Relaxed surfaces of GaMgInO4 (Imma)

Miller indices refer to the conventional cell with roughly a = 6.1 Å, b = 6.0 Å, c = 8.6 Å. A slab's termination, or an adsorbate's site, needn't be the most stable one. Unless it was free, the lattice is the bulk crystal's, which may come from another functional.

A (110) slab (12 Ga, 12 In, 12 Mg and 48 O atoms), relaxed in r2SCAN:
84
Lattice="8.541 0 0 0 8.6024 0 0 0 27.2412" pbc="T T F"
O 6.47 6.78 8.143
In 2.181 0.046 8.228
Ga 6.811 0.185 8.222
O 6.317 1.949 8.201
O 2.207 2.098 8.185
In 6.496 4.284 8.202
O 8.512 4.348 8.235
O 1.972 6.621 8.237
O 4.362 0.026 8.271
O 4.551 4.051 8.332
O 0.032 8.445 8.325
Mg 4.21 2.109 8.388
Mg 0.008 6.379 8.382
Ga 1.052 3.12 9.222
Ga 5.09 7.292 9.321
O 6.453 8.54 10.243
O 2.184 4.186 10.334
In 2.121 6.344 10.307
O 0.013 2.024 10.41
In 6.42 2.167 10.434
Mg 4.295 4.194 10.353
O 6.415 4.285 10.407
O 8.513 6.43 10.439
O 2.154 8.537 10.427
O 4.286 2.105 10.451
O 4.248 6.236 10.496
Mg 0.125 8.532 10.471
Ga 3.258 0.966 11.515
Ga 7.531 5.282 11.523
In 2.148 4.161 12.5
O 4.296 4.203 12.519
O 2.179 6.321 12.516
O 0.017 8.533 12.519
In 6.421 8.471 12.505
Mg 0.023 2.033 12.56
O 2.098 2.014 12.571
O 6.475 2.028 12.572
O 0.003 4.126 12.595
Mg 4.265 6.302 12.572
O 6.364 6.336 12.563
O 4.3 8.418 12.574
Ga 5.316 3.095 13.639
Ga 1.045 7.368 13.602
O 4.274 6.337 14.646
O 4.288 1.93 14.722
O 0.029 2.046 14.668
In 2.151 1.993 14.736
O 2.093 4.127 14.678
O 6.449 4.142 14.726
Mg 8.536 4.161 14.67
O 0.025 6.261 14.722
In 6.418 6.302 14.742
O 2.204 8.436 14.67
Mg 4.294 8.43 14.681
O 6.368 8.449 14.67
Ga 7.528 0.894 15.726
Ga 3.26 5.182 15.718
O 8.519 4.228 16.746
Mg 4.395 1.932 16.77
O 6.425 1.927 16.815
O 4.243 4.033 16.802
O 2.144 6.179 16.834
In 2.15 8.297 16.807
O 0.015 8.358 16.79
O 4.284 8.439 16.832
In 6.391 4.12 16.934
Mg 0.025 6.27 16.889
O 6.454 6.277 16.908
O 2.183 1.924 16.999
Ga 0.819 3.171 17.92
Ga 5.322 7.343 18.019
O 4.303 2.018 18.917
Mg 4.279 4.085 18.86
O 0.28 6.413 18.909
Mg 8.48 8.355 18.853
Ga 2.541 1.676 19.019
O 0.092 1.835 18.971
In 6.452 1.815 19.013
O 6.242 3.842 19.004
O 4.242 6.116 19.006
In 2.226 6.179 19.039
O 2.047 8.514 19.04
O 2.199 3.683 19.098
O 6.477 8.366 19.056

A (110) slab (6 Ga, 6 In, 6 Mg and 24 O atoms), relaxed in r2SCAN with the first 14 atoms held:
42
Lattice="6.0612 0 0 0.0434 6.061 0 0 0 26.2021" pbc="T T F"
In 3.148 0.117 11.506
O 1.662 1.665 11.542
O 4.646 1.668 11.501
Mg 3.17 3.147 11.506
O 1.694 4.626 11.512
O 4.677 4.629 11.47
Ga 0.136 4.705 12.581
O 3.166 3.158 13.621
O 0.18 0.164 13.692
O 3.141 0.174 13.662
Mg 1.673 1.661 13.657
In 4.704 1.661 13.657
O 0.205 3.148 13.651
Ga 3.253 4.678 14.732
O 4.624 1.53 7.164
In 6.077 2.981 7.215
O 1.249 4.648 7.156
Mg 6.059 0.167 7.348
O 1.502 1.526 7.256
O 4.897 4.66 7.322
Ga 3.097 1.631 8.215
O 3.164 0.051 9.334
In 1.65 4.626 9.271
O 0.062 0.068 9.415
O 0.087 3.138 9.408
O 3.186 3.147 9.377
Mg 4.704 4.621 9.372
Ga 0.155 1.601 10.432
Mg 0.19 0.155 15.755
O 1.655 1.645 15.819
In 0.215 3.225 15.788
O 1.716 4.762 15.833
O 4.784 4.763 15.816
O 4.782 1.656 15.892
Ga 3.168 1.702 16.926
Mg 4.702 4.769 17.823
O 0.155 0.054 17.97
O 3.301 0.193 18.048
O 3.321 3.262 17.983
O 0.189 3.365 18.032
In 1.857 4.776 17.975
Ga 5.734 1.684 18.779

A (121) slab (8 Ga, 8 In, 8 Mg and 32 O atoms), relaxed in r2SCAN with the first 22 atoms held:
56
Lattice="6.0612 0 0 -2.9067 10.11 0 0 0 24.6587" pbc="T T F"
Mg 1.63 0.591 10.417
In 4.66 0.591 10.417
Mg 0.176 5.646 10.417
Ga 3.204 7.514 10.727
O 1.652 4.305 11.041
O 4.73 4.32 11.08
O 0.191 9.358 11.055
O 3.291 9.362 11.087
In 0.154 2.903 11.706
O 1.64 1.487 12.333
O 0.172 6.555 12.326
O 4.718 1.501 12.371
O 3.272 6.559 12.358
Ga 0.259 8.403 12.685
Mg 0.133 0.161 12.995
Mg -1.321 5.216 12.995
In 1.71 5.216 12.995
Ga 3.161 2.028 13.306
O 0.148 3.873 13.633
O -1.298 8.93 13.619
O 3.248 3.876 13.665
O 1.78 8.945 13.658
O 1.522 2.203 7.012
O 3.113 7.396 7.216
O 0.163 7.161 7.33
Mg 2.854 1.115 7.822
In -1.43 5.994 7.838
Mg 1.712 6.074 7.929
Ga 3.184 9.042 7.873
Ga 0.695 2.981 8.326
O 1.607 9.915 8.281
O 3.13 4.693 8.417
O 0.225 4.706 8.496
O -1.325 9.784 8.474
In 0.167 8.338 9.083
O 3.124 1.959 9.642
O 0.188 1.914 9.764
O -1.335 6.971 9.781
O 1.696 7.015 9.758
Ga 3.239 3.84 10.094
In 3.312 7.612 14.386
O 3.188 1.101 14.919
O -1.342 6.042 14.914
O 0.074 1.12 15.023
O 1.81 6.107 14.958
Ga 0.172 2.947 15.374
Mg 3.254 4.686 15.536
Ga 0.204 6.815 15.495
Mg 1.646 9.79 15.484
In -1.321 9.912 16.012
O 0.246 8.443 16.101
O 3.138 8.666 16.138
O 1.721 3.555 16.175
O 4.696 3.51 16.299
In 3.208 2.222 16.82
O 2.419 0.667 17.685

A (013) slab (16 Ga, 16 In, 16 Mg and 64 O atoms), relaxed in r2SCAN:
112
Lattice="10.4554 0 0 3.607 11.7406 0 0 0 24.636" pbc="T T F"
Mg 4.806 11.389 7.585
O 7.889 0.753 7.731
O 2.534 3.839 7.686
O 3.55 7.142 7.68
O 5.437 9.644 7.735
O 2.717 0.708 7.751
O 10.075 6.586 7.77
O 9.077 3.751 7.904
O 10.819 9.416 7.962
Mg 3.551 5.331 8.327
Mg 7.146 10.611 8.334
In 10.87 4.654 8.433
In 11.844 7.657 8.396
Ga 6.312 1.217 8.514
In 9.466 1.896 8.581
Ga 8.54 7.122 8.563
In 12.222 10.713 8.598
Ga 2.528 2.295 8.662
Ga 4.44 8.412 8.655
O 10.429 0.018 9.013
O 6.211 2.927 8.965
O 7.242 5.956 8.991
O 8.077 8.862 8.987
O 8.856 11.574 8.989
O 11.263 2.704 9.338
O 2.783 9.034 9.346
O 1.857 5.857 9.374
Mg 7.949 4.142 9.561
Mg 9.78 9.734 9.715
O 4.303 5.125 10.232
O 6.185 10.928 10.248
O 3.476 2.124 10.324
O 5.287 8.042 10.333
O 9.679 5.035 10.422
O 8.664 2.17 10.5
O 10.584 7.989 10.454
O 11.372 10.94 10.52
In 5.23 3.25 10.819
In 6.152 6.16 10.802
Ga 4.451 11.483 10.807
In 7.064 9.059 10.947
In 4.316 0.254 10.956
Ga 2.606 5.613 11.029
Mg 10.404 3.241 11.126
Mg 12.264 9.042 11.132
Ga 9.743 6.616 11.412
Ga 7.823 0.821 11.455
O 6.985 4.304 11.487
O 8.826 10.13 11.53
O 6.028 1.36 11.624
O 7.92 7.21 11.635
O 0.868 1.349 11.747
O 3.583 10.128 11.744
O 1.731 4.201 11.851
O 2.702 7.271 11.854
Mg 2.6 2.394 12.307
Mg 4.442 8.291 12.329
O 4.34 3.414 12.782
O 5.311 6.484 12.786
O 3.459 0.557 12.892
O 6.175 9.336 12.889
O 9.578 3.475 13.001
O 11.47 9.325 13.012
O 8.671 0.555 13.106
O 10.513 6.381 13.149
Ga 7.754 4.07 13.224
Ga 9.675 9.864 13.182
Mg 5.234 1.643 13.504
Mg 7.094 7.444 13.51
Ga 4.436 5.072 13.607
In 10.434 1.626 13.689
In 13.182 10.431 13.68
In 11.345 4.525 13.834
In 12.268 7.436 13.817
Ga 6.198 10.943 13.829
O 8.834 8.515 14.136
O 9.733 11.486 14.116
O 6.914 2.696 14.182
O 7.819 5.65 14.214
O 1.755 2.643 14.303
O 3.566 8.561 14.312
O 2.739 5.561 14.404
O 4.464 11.497 14.388
Mg 7.718 0.951 14.921
Mg 9.548 6.543 15.075
O 4.259 1.651 15.29
O 5.185 4.828 15.262
O 6.235 7.981 15.298
O 9.421 1.823 15.649
O 10.256 4.729 15.645
O 7.068 10.667 15.623
O 12.248 10.852 15.647
O 11.286 7.759 15.671
Ga 2.602 2.273 15.981
Ga 4.514 8.39 15.974
In 8.883 11.712 16.038
Ga 8.958 3.563 16.074
In 8.031 8.79 16.055
Ga 11.186 9.468 16.122
In 5.653 3.028 16.24
In 6.628 6.031 16.203
Mg 10.351 0.074 16.302
Mg 3.491 5.354 16.309
O 6.679 1.269 16.674
O 8.421 6.934 16.732
O 1.605 1.041 16.901
O 7.423 4.099 16.866
O 9.608 9.932 16.905
O 4.326 9.977 16.885
O 3.492 3.544 16.956
O 4.508 6.846 16.95
Mg 5.844 11.037 17.051

A (100) slab (16 Ga, 16 In, 16 Mg and 64 O atoms), relaxed in r2SCAN:
112
Lattice="8.541 0 0 0 12.048 0 0 0 26.7248" pbc="T T F"
O 0.06 4.376 7.189
In 6.65 4.548 7.212
In 1.891 7.5 7.212
O 8.481 7.672 7.189
O 4.665 4.46 7.296
O 3.876 7.588 7.296
Mg 4.27 6.024 8.49
O 6.208 0.029 8.742
O 2.237 3.078 8.722
Ga 1.016 4.452 8.747
O 2.139 5.963 8.73
O 6.402 6.085 8.73
Ga 7.525 7.596 8.747
O 6.304 8.97 8.722
O 2.333 12.019 8.742
O 6.316 2.994 8.807
Mg 4.196 3.234 8.792
Mg 4.345 8.814 8.792
O 2.225 9.054 8.807
Mg 4.27 0 9.139
Ga 7.075 1.471 9.343
Ga 1.466 10.577 9.343
In 2.08 1.601 10.111
In 6.461 10.447 10.111
O 4.291 1.601 10.259
O 4.255 4.588 10.278
In 6.375 4.625 10.287
In 2.166 7.423 10.287
O 4.286 7.46 10.278
O 4.25 10.447 10.259
O 8.513 1.477 10.427
O 8.516 4.5 10.371
O 0.025 7.548 10.371
O 0.028 10.571 10.427
O 6.428 0.007 11.721
O 2.113 12.041 11.721
O 2.081 3.005 11.802
O 6.445 3.022 11.823
Ga 3.235 4.51 11.827
Mg 0 6.024 11.809
Ga 5.306 7.538 11.827
O 2.096 9.026 11.823
O 6.46 9.043 11.802
Mg 0 0 11.896
Ga 5.289 1.534 11.873
Mg 8.539 3.044 11.851
O 2.076 5.998 11.892
O 6.465 6.05 11.892
Mg 0.001 9.004 11.851
Ga 3.252 10.514 11.873
In 2.14 1.495 13.311
O 8.528 1.514 13.31
O 0.001 4.525 13.307
O 8.54 7.523 13.307
O 0.013 10.534 13.31
In 6.401 10.553 13.311
O 4.271 1.499 13.418
O 4.258 4.51 13.415
In 6.41 4.529 13.413
In 2.131 7.519 13.413
O 4.283 7.538 13.415
O 4.27 10.549 13.418
O 6.346 0.026 14.833
Mg 4.27 6.024 14.829
O 2.195 12.022 14.833
Mg 4.27 0 14.916
Ga 7.505 1.514 14.898
O 2.175 3.002 14.902
Mg 4.269 2.98 14.874
O 6.352 3.019 14.923
Ga 1.018 4.49 14.852
Ga 7.523 7.558 14.852
O 2.189 9.029 14.923
O 6.366 9.046 14.902
Mg 4.272 9.068 14.874
Ga 1.036 10.534 14.898
O 2.157 6.017 15.004
O 6.384 6.031 15.004
O 4.242 4.547 16.297
O 4.299 7.502 16.297
In 2.104 1.399 16.438
O 8.526 1.436 16.447
O 4.246 1.524 16.354
O 4.295 10.524 16.354
O 0.015 10.612 16.447
In 6.437 10.649 16.438
O 0.021 4.423 16.465
O 8.52 7.625 16.465
In 6.35 4.423 16.614
In 2.191 7.625 16.614
Ga 2.804 4.553 17.382
Ga 5.737 7.495 17.382
Mg 0 6.024 17.586
Mg 8.466 2.79 17.932
O 2.045 3.03 17.918
O 6.496 9.018 17.918
Mg 0.075 9.258 17.932
O 6.41 0.061 17.995
Ga 5.286 1.572 17.977
O 6.508 2.946 18.002
O 1.937 5.995 17.983
O 6.604 6.053 17.983
O 2.033 9.102 18.002
Ga 3.255 10.476 17.977
O 2.131 11.987 17.995
Mg 0 0 18.235
O 0.394 1.564 19.429
O 8.147 10.484 19.429
In 2.379 1.476 19.513
O 4.33 1.648 19.536
O 4.211 10.4 19.536
In 6.162 10.572 19.513
